Relaxed structures from a DFT study of these cases:
- the etch reaction Rh(s) + 2 HCl(g) + CO(g) → RhCl2(CO)(g) + H2(g) of bulk Rh (Fm-3m)
- the reaction Rh* + 2 HCl(g) + CO(g) → RhCl2(CO)(g) + H2(g) at the added Rh atom (originally bonded to 3 Rh) on Rh(111) with an adatom
- the reaction RhCl2* + CO(g) → RhCl2(CO)* at the added Rh atom (originally bonded to 3 Rh) on Rh(111) with an adatom
- the reaction RhCl2(CO)* → RhCl2(CO)(g) at the added Rh atom (originally bonded to 3 Rh) on Rh(111) with an adatom
- the added Rh atom (originally bonded to 3 Rh) carrying 2 Cl on Rh(111) with an adatom
- the added Rh atom (originally bonded to 3 Rh) carrying 2 Cl and 1 CO on Rh(111) with an adatom

They can include metastable forms and reference structures, such as a clean host or a free molecule. Learned potentials proposed many of the starting structures, and made any amorphous part.

A slab (76 Rh atoms, net moment 1 μB), relaxed in r2SCAN+rVV10 with the first 25 atoms held:
76
Lattice="13.3927 0 0 6.6964 11.5985 0 0 0 25" pbc="T T F"
Rh 1.339 0.773 6
Rh 4.018 0.773 6
Rh 6.696 0.773 6
Rh 9.375 0.773 6
Rh 12.053 0.773 6
Rh 2.678 3.093 6
Rh 5.357 3.093 6
Rh 8.036 3.093 6
Rh 10.714 3.093 6
Rh 13.393 3.093 6
Rh 4.018 5.413 6
Rh 6.696 5.413 6
Rh 9.375 5.413 6
Rh 12.053 5.413 6
Rh 14.732 5.413 6
Rh 5.357 7.732 6
Rh 8.036 7.732 6
Rh 10.714 7.732 6
Rh 13.393 7.732 6
Rh 16.071 7.732 6
Rh 6.696 10.052 6
Rh 9.375 10.052 6
Rh 12.053 10.052 6
Rh 14.732 10.052 6
Rh 17.411 10.052 6
Rh 2.678 1.546 8.126
Rh 5.362 1.549 8.129
Rh 13.389 1.549 8.129
Rh 8.039 1.551 8.14
Rh 10.71 1.552 8.14
Rh 4.022 3.869 8.129
Rh 6.705 3.871 8.137
Rh 9.375 3.87 8.139
Rh 12.045 3.871 8.137
Rh 14.728 3.868 8.129
Rh 5.363 6.187 8.14
Rh 8.039 6.184 8.139
Rh 10.711 6.184 8.139
Rh 13.386 6.187 8.139
Rh 16.072 6.189 8.132
Rh 6.699 8.5 8.14
Rh 9.375 8.495 8.137
Rh 12.051 8.5 8.139
Rh 14.732 8.506 8.133
Rh 17.411 8.505 8.133
Rh 8.036 10.821 8.13
Rh 10.714 10.82 8.129
Rh 13.395 10.824 8.132
Rh 16.071 10.825 8.133
Rh 18.748 10.824 8.132
Rh 0.001 0.001 10.263
Rh 2.679 0.005 10.261
Rh 5.356 0.001 10.262
Rh 1.344 2.317 10.261
Rh 4.014 2.317 10.26
Rh 6.692 2.319 10.266
Rh 9.375 2.318 10.284
Rh 12.058 2.319 10.266
Rh 2.679 4.638 10.262
Rh 5.354 4.636 10.266
Rh 7.998 4.618 10.311
Rh 10.752 4.618 10.311
Rh 13.396 4.636 10.266
Rh 6.694 6.96 10.284
Rh 9.375 7.002 10.311
Rh 12.056 6.961 10.283
Rh 14.735 6.958 10.266
Rh 17.408 6.959 10.266
Rh 8.037 9.283 10.266
Rh 10.713 9.284 10.266
Rh 13.394 9.282 10.266
Rh 16.071 9.279 10.266
Rh 18.749 9.282 10.265
Rh 14.73 11.596 10.266
Rh 17.413 11.596 10.265
Rh 9.373 5.41 12.218

A slab (2 Cl and 76 Rh atoms, net moment 0.7 μB), relaxed in r2SCAN+rVV10 with the first 25 atoms held:
78
Lattice="13.3927 0 0 6.6964 11.5985 0 0 0 25" pbc="T T F"
Rh 1.339 0.773 6
Rh 4.018 0.773 6
Rh 6.696 0.773 6
Rh 9.375 0.773 6
Rh 12.053 0.773 6
Rh 2.678 3.093 6
Rh 5.357 3.093 6
Rh 8.036 3.093 6
Rh 10.714 3.093 6
Rh 13.393 3.093 6
Rh 4.018 5.413 6
Rh 6.696 5.413 6
Rh 9.375 5.413 6
Rh 12.053 5.413 6
Rh 14.732 5.413 6
Rh 5.357 7.732 6
Rh 8.036 7.732 6
Rh 10.714 7.732 6
Rh 13.393 7.732 6
Rh 16.071 7.732 6
Rh 6.696 10.052 6
Rh 9.375 10.052 6
Rh 12.053 10.052 6
Rh 14.732 10.052 6
Rh 17.411 10.052 6
Rh 2.676 1.548 8.121
Rh 5.357 1.548 8.126
Rh 8.035 1.55 8.13
Rh 13.389 1.549 8.124
Rh 10.71 1.552 8.128
Rh 4.023 3.869 8.125
Rh 6.703 3.875 8.138
Rh 14.728 3.868 8.124
Rh 5.37 6.194 8.149
Rh 8.026 6.191 8.145
Rh 13.386 6.187 8.128
Rh 16.075 6.188 8.133
Rh 6.696 8.49 8.149
Rh 9.37 8.495 8.138
Rh 12.05 8.504 8.13
Rh 14.733 8.505 8.13
Rh 17.414 8.504 8.129
Rh 8.036 10.82 8.125
Rh 10.712 10.824 8.126
Rh 13.392 10.825 8.128
Rh 16.072 10.825 8.13
Rh 18.75 10.821 8.134
Rh 9.375 3.878 8.152
Rh 12.036 3.876 8.151
Rh 10.704 6.18 8.152
Rh 2.681 0.01 10.258
Rh 5.356 0.001 10.256
Rh 10.712 0 10.258
Rh 13.394 0.004 10.258
Rh 1.342 2.318 10.255
Rh 4.01 2.313 10.258
Rh 6.684 2.308 10.261
Rh 9.373 2.292 10.266
Rh 12.066 2.303 10.259
Rh 5.334 4.621 10.261
Rh 8.013 4.575 10.275
Rh 10.735 4.627 10.328
Rh 13.414 4.637 10.259
Rh 16.068 4.636 10.258
Rh 9.42 7.01 10.275
Rh 12.076 6.974 10.267
Rh 14.731 6.961 10.258
Rh 17.39 6.957 10.263
Rh 8.04 9.308 10.261
Rh 10.718 9.296 10.261
Rh 13.396 9.286 10.258
Rh 16.067 9.282 10.258
Rh 18.741 9.298 10.263
Rh 14.728 11.592 10.258
Rh 6.69 6.963 10.355
Rh 8.511 5.911 12.325
Cl 10.472 4.78 12.7
Cl 6.539 7.049 12.741

A slab (2 Cl and 76 Rh atoms, net moment 0.1 μB), relaxed in r2SCAN+rVV10 with the first 25 atoms held:
78
Lattice="13.3927 0 0 6.6964 11.5985 0 0 0 25" pbc="T T F"
Rh 1.339 0.773 6
Rh 4.018 0.773 6
Rh 6.696 0.773 6
Rh 9.375 0.773 6
Rh 12.053 0.773 6
Rh 2.678 3.093 6
Rh 5.357 3.093 6
Rh 8.036 3.093 6
Rh 10.714 3.093 6
Rh 13.393 3.093 6
Rh 4.018 5.413 6
Rh 6.696 5.413 6
Rh 9.375 5.413 6
Rh 12.053 5.413 6
Rh 14.732 5.413 6
Rh 5.357 7.732 6
Rh 8.036 7.732 6
Rh 10.714 7.732 6
Rh 13.393 7.732 6
Rh 16.071 7.732 6
Rh 6.696 10.052 6
Rh 9.375 10.052 6
Rh 12.053 10.052 6
Rh 14.732 10.052 6
Rh 17.411 10.052 6
Rh 2.678 1.545 8.118
Rh 5.36 1.546 8.125
Rh 8.036 1.541 8.129
Rh 10.713 1.541 8.129
Rh 13.389 1.546 8.125
Rh 4.026 3.87 8.128
Rh 6.71 3.873 8.145
Rh 9.374 3.866 8.138
Rh 12.039 3.873 8.144
Rh 14.722 3.871 8.127
Rh 5.369 6.189 8.142
Rh 8.034 6.19 8.123
Rh 10.716 6.19 8.124
Rh 13.379 6.19 8.143
Rh 16.071 6.187 8.136
Rh 9.375 8.496 8.127
Rh 14.732 8.501 8.134
Rh 17.41 8.501 8.134
Rh 8.032 10.813 8.123
Rh 10.716 10.813 8.123
Rh 13.392 10.813 8.134
Rh 16.071 10.816 8.136
Rh 18.75 10.813 8.134
Rh 6.697 8.479 8.168
Rh 12.052 8.48 8.167
Rh 9.374 6.993 10.248
Rh 2.678 0.004 10.253
Rh 1.343 2.31 10.252
Rh 4.013 2.31 10.252
Rh 6.692 2.303 10.258
Rh 9.374 2.283 10.267
Rh 12.057 2.304 10.258
Rh 2.678 4.627 10.261
Rh 5.344 4.617 10.263
Rh 8.071 4.608 10.276
Rh 10.68 4.609 10.277
Rh 13.404 4.617 10.263
Rh 12.061 6.95 10.335
Rh 14.745 6.949 10.264
Rh 17.397 6.949 10.263
Rh 6.689 6.951 10.332
Rh 8.043 9.295 10.262
Rh 10.706 9.296 10.262
Rh 13.397 9.286 10.267
Rh 16.071 9.272 10.269
Rh 18.745 9.286 10.268
Rh 6.698 11.597 10.259
Rh 12.051 11.597 10.259
Rh 14.727 11.588 10.263
Rh 17.416 11.587 10.263
Rh 9.384 5.721 12.364
Cl 7.118 6.11 12.568
Cl 11.635 6.159 12.584

A slab (2 Cl and 76 Rh atoms), relaxed in r2SCAN+rVV10 with the first 25 atoms held:
78
Lattice="13.3927 0 0 6.6964 11.5985 0 0 0 25" pbc="T T F"
Rh 1.339 0.773 6
Rh 4.018 0.773 6
Rh 6.696 0.773 6
Rh 9.375 0.773 6
Rh 12.053 0.773 6
Rh 2.678 3.093 6
Rh 5.357 3.093 6
Rh 8.036 3.093 6
Rh 10.714 3.093 6
Rh 13.393 3.093 6
Rh 4.018 5.413 6
Rh 6.696 5.413 6
Rh 9.375 5.413 6
Rh 12.053 5.413 6
Rh 14.732 5.413 6
Rh 5.357 7.732 6
Rh 8.036 7.732 6
Rh 10.714 7.732 6
Rh 13.393 7.732 6
Rh 16.071 7.732 6
Rh 6.696 10.052 6
Rh 9.375 10.052 6
Rh 12.053 10.052 6
Rh 14.732 10.052 6
Rh 17.411 10.052 6
Rh 2.678 1.548 8.118
Rh 5.367 1.554 8.125
Rh 8.047 1.557 8.146
Rh 13.38 1.551 8.124
Rh 4.02 3.871 8.124
Rh 6.711 3.878 8.144
Rh 9.378 3.862 8.127
Rh 12.045 3.871 8.127
Rh 14.723 3.876 8.122
Rh 5.355 6.191 8.129
Rh 8.039 6.189 8.141
Rh 10.719 6.184 8.12
Rh 16.061 6.193 8.133
Rh 6.692 8.509 8.13
Rh 9.376 8.492 8.143
Rh 12.05 8.496 8.139
Rh 14.729 8.509 8.135
Rh 17.403 8.511 8.137
Rh 8.033 10.824 8.125
Rh 10.715 10.817 8.131
Rh 13.396 10.827 8.136
Rh 16.068 10.828 8.134
Rh 18.74 10.831 8.135
Rh 10.693 1.56 8.164
Rh 13.37 6.199 8.17
Rh 10.744 4.625 10.25
Rh 2.673 0.011 10.252
Rh 5.35 0.012 10.261
Rh 13.393 0.005 10.259
Rh 1.344 2.319 10.253
Rh 4.008 2.323 10.251
Rh 6.673 2.325 10.263
Rh 9.363 2.318 10.338
Rh 12.072 2.319 10.262
Rh 2.677 4.639 10.258
Rh 5.343 4.644 10.259
Rh 13.403 4.625 10.263
Rh 8.022 4.678 10.28
Rh 9.328 6.941 10.276
Rh 6.665 6.978 10.268
Rh 12.055 6.969 10.324
Rh 14.741 6.96 10.269
Rh 17.398 6.96 10.262
Rh 8.022 9.294 10.258
Rh 10.703 9.309 10.264
Rh 13.392 9.297 10.263
Rh 16.066 9.283 10.27
Rh 18.743 9.288 10.264
Rh 14.717 11.595 10.265
Rh 17.416 11.592 10.268
Rh 9.611 5.21 12.362
Cl 10.964 7.088 12.511
Cl 8.993 3.012 12.618

A slab (1 C, 2 Cl, 1 O and 76 Rh atoms, net moment 0.1 μB), relaxed in r2SCAN+rVV10 with the first 25 atoms held:
80
Lattice="13.3927 0 0 6.6964 11.5985 0 0 0 25" pbc="T T F"
Rh 1.339 0.773 6
Rh 4.018 0.773 6
Rh 6.696 0.773 6
Rh 9.375 0.773 6
Rh 12.053 0.773 6
Rh 2.678 3.093 6
Rh 5.357 3.093 6
Rh 8.036 3.093 6
Rh 10.714 3.093 6
Rh 13.393 3.093 6
Rh 4.018 5.413 6
Rh 6.696 5.413 6
Rh 9.375 5.413 6
Rh 12.053 5.413 6
Rh 14.732 5.413 6
Rh 5.357 7.732 6
Rh 8.036 7.732 6
Rh 10.714 7.732 6
Rh 13.393 7.732 6
Rh 16.071 7.732 6
Rh 6.696 10.052 6
Rh 9.375 10.052 6
Rh 12.053 10.052 6
Rh 14.732 10.052 6
Rh 17.411 10.052 6
Rh 2.677 1.545 8.117
Rh 13.388 1.547 8.12
Rh 5.362 1.55 8.13
Rh 8.036 1.555 8.128
Rh 10.708 1.554 8.128
Rh 4.026 3.867 8.127
Rh 12.036 3.871 8.138
Rh 14.728 3.867 8.12
Rh 10.702 6.176 8.145
Rh 13.386 6.184 8.126
Rh 16.075 6.184 8.128
Rh 6.699 8.487 8.134
Rh 9.367 8.484 8.144
Rh 12.049 8.498 8.134
Rh 14.732 8.504 8.132
Rh 17.413 8.501 8.126
Rh 8.036 10.813 8.129
Rh 10.71 10.817 8.12
Rh 13.391 10.824 8.127
Rh 16.071 10.826 8.13
Rh 18.749 10.823 8.127
Rh 6.72 3.877 8.157
Rh 9.373 3.884 8.159
Rh 5.378 6.187 8.155
Rh 8.033 6.17 8.156
Rh 0.001 0.003 10.254
Rh 2.679 0.005 10.252
Rh 1.343 2.311 10.252
Rh 4.007 2.309 10.255
Rh 6.675 2.285 10.267
Rh 9.38 2.284 10.261
Rh 12.065 2.299 10.255
Rh 5.313 4.623 10.266
Rh 10.751 4.626 10.317
Rh 13.419 4.628 10.253
Rh 16.063 4.632 10.253
Rh 6.661 6.982 10.323
Rh 9.392 6.985 10.276
Rh 12.069 6.975 10.265
Rh 14.732 6.96 10.255
Rh 17.388 6.957 10.259
Rh 8.031 9.299 10.265
Rh 10.713 9.286 10.26
Rh 13.395 9.282 10.257
Rh 16.066 9.277 10.256
Rh 18.734 9.302 10.252
Rh 12.042 11.584 10.253
Rh 14.728 11.591 10.255
Rh 17.41 11.594 10.256
Rh 7.989 4.601 10.413
C 7.853 4.346 12.331
Rh 8.883 5.997 12.595
Cl 10.958 4.949 12.675
Cl 6.985 7.355 12.664
O 7.428 3.649 13.178

A slab (1 C, 2 Cl, 1 O and 76 Rh atoms, net moment 0.4 μB), relaxed in r2SCAN+rVV10 with the first 25 atoms held:
80
Lattice="13.3927 0 0 6.6964 11.5985 0 0 0 25" pbc="T T F"
Rh 1.339 0.773 6
Rh 4.018 0.773 6
Rh 6.696 0.773 6
Rh 9.375 0.773 6
Rh 12.053 0.773 6
Rh 2.678 3.093 6
Rh 5.357 3.093 6
Rh 8.036 3.093 6
Rh 10.714 3.093 6
Rh 13.393 3.093 6
Rh 4.018 5.413 6
Rh 6.696 5.413 6
Rh 9.375 5.413 6
Rh 12.053 5.413 6
Rh 14.732 5.413 6
Rh 5.357 7.732 6
Rh 8.036 7.732 6
Rh 10.714 7.732 6
Rh 13.393 7.732 6
Rh 16.071 7.732 6
Rh 6.696 10.052 6
Rh 9.375 10.052 6
Rh 12.053 10.052 6
Rh 14.732 10.052 6
Rh 17.411 10.052 6
Rh 2.679 1.541 8.117
Rh 5.366 1.544 8.116
Rh 8.047 1.545 8.135
Rh 10.721 1.548 8.135
Rh 13.389 1.547 8.131
Rh 4.03 3.873 8.116
Rh 6.716 3.873 8.129
Rh 9.393 3.873 8.127
Rh 14.725 3.87 8.126
Rh 8.037 6.191 8.122
Rh 10.729 6.173 8.147
Rh 13.379 6.184 8.145
Rh 16.077 6.192 8.126
Rh 12.055 8.497 8.116
Rh 14.729 8.512 8.148
Rh 17.413 8.507 8.131
Rh 8.038 10.81 8.122
Rh 10.714 10.804 8.138
Rh 13.402 10.811 8.143
Rh 16.079 10.823 8.135
Rh 18.751 10.819 8.138
Rh 12.027 3.883 8.175
Rh 5.379 6.196 8.151
Rh 6.702 8.487 8.156
Rh 9.391 8.496 8.153
Rh 5.36 0.032 10.246
Rh 4.018 2.317 10.245
Rh 8.029 4.6 10.25
Rh 9.376 6.961 10.245
Rh 2.679 0.017 10.252
Rh 8.041 0.007 10.261
Rh 1.351 2.317 10.252
Rh 6.696 2.318 10.251
Rh 9.382 2.291 10.265
Rh 12.072 2.301 10.27
Rh 2.694 4.63 10.252
Rh 5.358 4.621 10.253
Rh 13.425 4.626 10.27
Rh 4.015 6.95 10.26
Rh 14.768 6.939 10.251
Rh 12.085 6.957 10.304
Rh 8.04 9.29 10.264
Rh 10.713 9.289 10.296
Rh 13.412 9.294 10.299
Rh 16.09 9.276 10.266
Rh 18.752 9.288 10.266
Rh 6.709 11.596 10.26
Rh 17.422 11.595 10.267
Rh 10.722 4.623 10.448
Rh 6.694 6.955 10.353
Cl 12.064 8.534 12.214
Rh 9.083 5.568 12.324
C 10.77 4.621 12.465
Cl 7.083 6.747 12.738
O 11.479 4.236 13.314

A slab (1 C, 2 Cl, 1 O and 76 Rh atoms, net moment 0.6 μB), relaxed in r2SCAN+rVV10 with the first 25 atoms held:
80
Lattice="13.3927 0 0 6.6964 11.5985 0 0 0 25" pbc="T T F"
Rh 1.339 0.773 6
Rh 4.018 0.773 6
Rh 6.696 0.773 6
Rh 9.375 0.773 6
Rh 12.053 0.773 6
Rh 2.678 3.093 6
Rh 5.357 3.093 6
Rh 8.036 3.093 6
Rh 10.714 3.093 6
Rh 13.393 3.093 6
Rh 4.018 5.413 6
Rh 6.696 5.413 6
Rh 9.375 5.413 6
Rh 12.053 5.413 6
Rh 14.732 5.413 6
Rh 5.357 7.732 6
Rh 8.036 7.732 6
Rh 10.714 7.732 6
Rh 13.393 7.732 6
Rh 16.071 7.732 6
Rh 6.696 10.052 6
Rh 9.375 10.052 6
Rh 12.053 10.052 6
Rh 14.732 10.052 6
Rh 17.411 10.052 6
Rh 2.679 1.543 8.121
Rh 5.361 1.547 8.128
Rh 8.037 1.549 8.132
Rh 10.712 1.549 8.127
Rh 13.39 1.546 8.125
Rh 4.026 3.868 8.126
Rh 6.71 3.876 8.144
Rh 12.04 3.873 8.14
Rh 14.729 3.866 8.123
Rh 5.375 6.193 8.145
Rh 13.384 6.186 8.128
Rh 16.073 6.187 8.129
Rh 6.701 8.491 8.143
Rh 9.372 8.496 8.121
Rh 12.046 8.5 8.13
Rh 14.732 8.505 8.132
Rh 17.413 8.505 8.128
Rh 8.036 10.817 8.129
Rh 10.712 10.816 8.13
Rh 13.392 10.825 8.129
Rh 16.072 10.826 8.135
Rh 18.751 10.824 8.13
Rh 9.376 3.879 8.153
Rh 8.036 6.193 8.158
Rh 10.701 6.177 8.153
Rh 0.006 0.001 10.26
Rh 2.683 0.001 10.257
Rh 10.714 0 10.26
Rh 1.348 2.315 10.255
Rh 4.012 2.31 10.256
Rh 6.686 2.311 10.264
Rh 9.369 2.298 10.261
Rh 12.074 2.299 10.256
Rh 2.678 4.636 10.254
Rh 5.339 4.624 10.261
Rh 8.021 4.616 10.298
Rh 10.745 4.635 10.309
Rh 13.417 4.635 10.254
Rh 6.679 6.981 10.321
Rh 9.383 6.967 10.32
Rh 12.065 6.978 10.266
Rh 14.73 6.958 10.259
Rh 17.387 6.955 10.256
Rh 8.043 9.293 10.261
Rh 10.713 9.273 10.263
Rh 13.393 9.282 10.258
Rh 16.068 9.278 10.262
Rh 18.74 9.296 10.256
Rh 12.051 11.595 10.259
Rh 14.727 11.594 10.262
Rh 8.636 5.606 12.634
Cl 10.715 4.565 12.653
Cl 6.726 6.933 12.661
C 7.911 4.392 13.796
O 7.417 3.571 14.422

A slab (1 C, 2 Cl, 1 O and 76 Rh atoms, net moment 1.2 μB), relaxed in r2SCAN+rVV10 with the first 25 atoms held:
80
Lattice="13.3927 0 0 6.6964 11.5985 0 0 0 25" pbc="T T F"
Rh 1.339 0.773 6
Rh 4.018 0.773 6
Rh 6.696 0.773 6
Rh 9.375 0.773 6
Rh 12.053 0.773 6
Rh 2.678 3.093 6
Rh 5.357 3.093 6
Rh 8.036 3.093 6
Rh 10.714 3.093 6
Rh 13.393 3.093 6
Rh 4.018 5.413 6
Rh 6.696 5.413 6
Rh 9.375 5.413 6
Rh 12.053 5.413 6
Rh 14.732 5.413 6
Rh 5.357 7.732 6
Rh 8.036 7.732 6
Rh 10.714 7.732 6
Rh 13.393 7.732 6
Rh 16.071 7.732 6
Rh 6.696 10.052 6
Rh 9.375 10.052 6
Rh 12.053 10.052 6
Rh 14.732 10.052 6
Rh 17.411 10.052 6
Rh 2.679 1.547 8.119
Rh 5.361 1.548 8.121
Rh 8.042 1.556 8.129
Rh 10.711 1.555 8.127
Rh 13.387 1.552 8.129
Rh 4.02 3.868 8.123
Rh 6.712 3.871 8.14
Rh 14.724 3.869 8.127
Rh 5.36 6.182 8.128
Rh 8.046 6.173 8.144
Rh 16.066 6.184 8.132
Rh 6.699 8.497 8.134
Rh 9.383 8.484 8.144
Rh 12.051 8.487 8.132
Rh 14.73 8.499 8.128
Rh 17.41 8.502 8.132
Rh 8.037 10.818 8.12
Rh 10.714 10.813 8.131
Rh 13.395 10.823 8.125
Rh 16.072 10.827 8.128
Rh 18.749 10.825 8.126
Rh 9.376 3.881 8.159
Rh 12.027 3.878 8.156
Rh 10.717 6.168 8.153
Rh 13.373 6.187 8.159
Rh 2.677 0.003 10.251
Rh 5.357 0.003 10.253
Rh 1.347 2.307 10.256
Rh 4.014 2.309 10.254
Rh 6.685 2.299 10.256
Rh 9.37 2.284 10.262
Rh 12.072 2.287 10.266
Rh 2.685 4.63 10.257
Rh 5.331 4.628 10.257
Rh 7.998 4.627 10.319
Rh 13.433 4.624 10.267
Rh 4.018 6.961 10.259
Rh 6.68 6.976 10.264
Rh 9.356 6.983 10.27
Rh 12.086 6.982 10.322
Rh 14.751 6.96 10.263
Rh 8.037 9.285 10.26
Rh 10.72 9.3 10.265
Rh 13.408 9.304 10.25
Rh 16.076 9.277 10.256
Rh 18.748 9.283 10.257
Rh 6.707 11.583 10.252
Rh 14.732 11.594 10.256
Rh 17.414 11.589 10.255
Rh 10.758 4.601 10.417
C 10.885 4.366 12.339
Rh 9.85 6.015 12.591
Cl 7.77 4.974 12.675
Cl 11.732 7.391 12.654
O 11.309 3.675 13.19

A slab (1 C, 2 Cl, 1 O and 76 Rh atoms, net moment 1.2 μB), relaxed in r2SCAN+rVV10 with the first 25 atoms held:
80
Lattice="13.3927 0 0 6.6964 11.5985 0 0 0 25" pbc="T T F"
Rh 1.339 0.773 6
Rh 4.018 0.773 6
Rh 6.696 0.773 6
Rh 9.375 0.773 6
Rh 12.053 0.773 6
Rh 2.678 3.093 6
Rh 5.357 3.093 6
Rh 8.036 3.093 6
Rh 10.714 3.093 6
Rh 13.393 3.093 6
Rh 4.018 5.413 6
Rh 6.696 5.413 6
Rh 9.375 5.413 6
Rh 12.053 5.413 6
Rh 14.732 5.413 6
Rh 5.357 7.732 6
Rh 8.036 7.732 6
Rh 10.714 7.732 6
Rh 13.393 7.732 6
Rh 16.071 7.732 6
Rh 6.696 10.052 6
Rh 9.375 10.052 6
Rh 12.053 10.052 6
Rh 14.732 10.052 6
Rh 17.411 10.052 6
Rh 2.681 1.546 8.117
Rh 5.364 1.55 8.128
Rh 13.391 1.546 8.121
Rh 8.039 1.552 8.123
Rh 10.713 1.552 8.129
Rh 4.031 3.87 8.127
Rh 12.04 3.872 8.139
Rh 14.733 3.869 8.127
Rh 8.028 6.167 8.149
Rh 10.707 6.182 8.125
Rh 13.385 6.186 8.135
Rh 16.078 6.185 8.133
Rh 6.698 8.483 8.138
Rh 9.367 8.49 8.13
Rh 14.732 8.5 8.133
Rh 17.413 8.498 8.13
Rh 8.036 10.812 8.126
Rh 10.717 10.814 8.116
Rh 13.392 10.817 8.128
Rh 16.072 10.822 8.131
Rh 18.749 10.819 8.127
Rh 6.727 3.878 8.157
Rh 9.376 3.882 8.156
Rh 5.38 6.187 8.162
Rh 12.052 8.48 8.168
Rh 9.379 7.003 10.227
Rh 0.003 0 10.254
Rh 2.68 0.005 10.25
Rh 1.346 2.306 10.251
Rh 4.014 2.306 10.255
Rh 6.68 2.287 10.262
Rh 9.387 2.278 10.259
Rh 12.067 2.296 10.256
Rh 2.682 4.629 10.257
Rh 5.33 4.619 10.272
Rh 10.724 4.621 10.298
Rh 13.431 4.612 10.253
Rh 6.668 6.972 10.34
Rh 12.053 6.965 10.316
Rh 14.743 6.956 10.26
Rh 17.396 6.955 10.266
Rh 8.034 9.302 10.259
Rh 10.704 9.296 10.259
Rh 13.398 9.284 10.264
Rh 16.068 9.274 10.259
Rh 18.739 9.298 10.254
Rh 12.045 11.585 10.253
Rh 14.728 11.587 10.253
Rh 17.413 11.59 10.255
Rh 8.008 4.585 10.425
C 8.164 4.312 12.345
Cl 11.434 5.71 12.447
Rh 9.079 6.049 12.517
Cl 7.044 7.201 12.695
O 7.926 3.579 13.233

A slab (75 Rh atoms), relaxed in r2SCAN+rVV10 with the first 25 atoms held:
75
Lattice="13.3927 0 0 6.6964 11.5985 0 0 0 25" pbc="T T F"
Rh 1.339 0.773 6
Rh 4.018 0.773 6
Rh 6.696 0.773 6
Rh 9.375 0.773 6
Rh 12.053 0.773 6
Rh 2.678 3.093 6
Rh 5.357 3.093 6
Rh 8.036 3.093 6
Rh 10.714 3.093 6
Rh 13.393 3.093 6
Rh 4.018 5.413 6
Rh 6.696 5.413 6
Rh 9.375 5.413 6
Rh 12.053 5.413 6
Rh 14.732 5.413 6
Rh 5.357 7.732 6
Rh 8.036 7.732 6
Rh 10.714 7.732 6
Rh 13.393 7.732 6
Rh 16.071 7.732 6
Rh 6.696 10.052 6
Rh 9.375 10.052 6
Rh 12.053 10.052 6
Rh 14.732 10.052 6
Rh 17.411 10.052 6
Rh 2.678 1.547 8.127
Rh 5.357 1.546 8.127
Rh 8.035 1.546 8.127
Rh 10.714 1.546 8.127
Rh 13.392 1.547 8.127
Rh 4.018 3.866 8.127
Rh 6.696 3.866 8.127
Rh 9.375 3.866 8.127
Rh 12.053 3.866 8.127
Rh 14.732 3.866 8.127
Rh 5.357 6.185 8.127
Rh 8.036 6.186 8.127
Rh 10.714 6.186 8.127
Rh 13.392 6.186 8.127
Rh 16.071 6.186 8.127
Rh 6.696 8.505 8.127
Rh 9.374 8.505 8.127
Rh 12.053 8.506 8.127
Rh 14.732 8.506 8.128
Rh 17.41 8.506 8.127
Rh 8.035 10.825 8.127
Rh 10.714 10.825 8.127
Rh 13.393 10.825 8.127
Rh 16.072 10.826 8.127
Rh 18.75 10.825 8.128
Rh 0 0 10.255
Rh 2.679 0 10.254
Rh 5.357 0 10.255
Rh 8.036 0 10.255
Rh 10.715 0 10.255
Rh 1.339 2.32 10.254
Rh 4.018 2.32 10.255
Rh 6.696 2.32 10.255
Rh 9.375 2.32 10.254
Rh 12.053 2.32 10.255
Rh 2.678 4.639 10.254
Rh 5.357 4.64 10.255
Rh 8.036 4.639 10.255
Rh 10.714 4.639 10.254
Rh 13.393 4.64 10.254
Rh 4.018 6.959 10.254
Rh 6.696 6.959 10.254
Rh 9.375 6.959 10.255
Rh 12.053 6.959 10.255
Rh 14.732 6.959 10.255
Rh 5.357 9.279 10.254
Rh 8.035 9.279 10.255
Rh 10.714 9.279 10.254
Rh 13.393 9.279 10.254
Rh 16.071 9.279 10.254

A molecule (1 C, 2 Cl, 1 O and 1 Rh atoms, net moment 1 μB), relaxed in r2SCAN+rVV10:
5
pbc="F F F"
Rh 0.379 -0.579 0.451
Cl -0.291 0.133 2.438
Cl 1.305 -1.681 -1.232
C -0.435 0.664 -0.517
O -0.959 1.463 -1.14
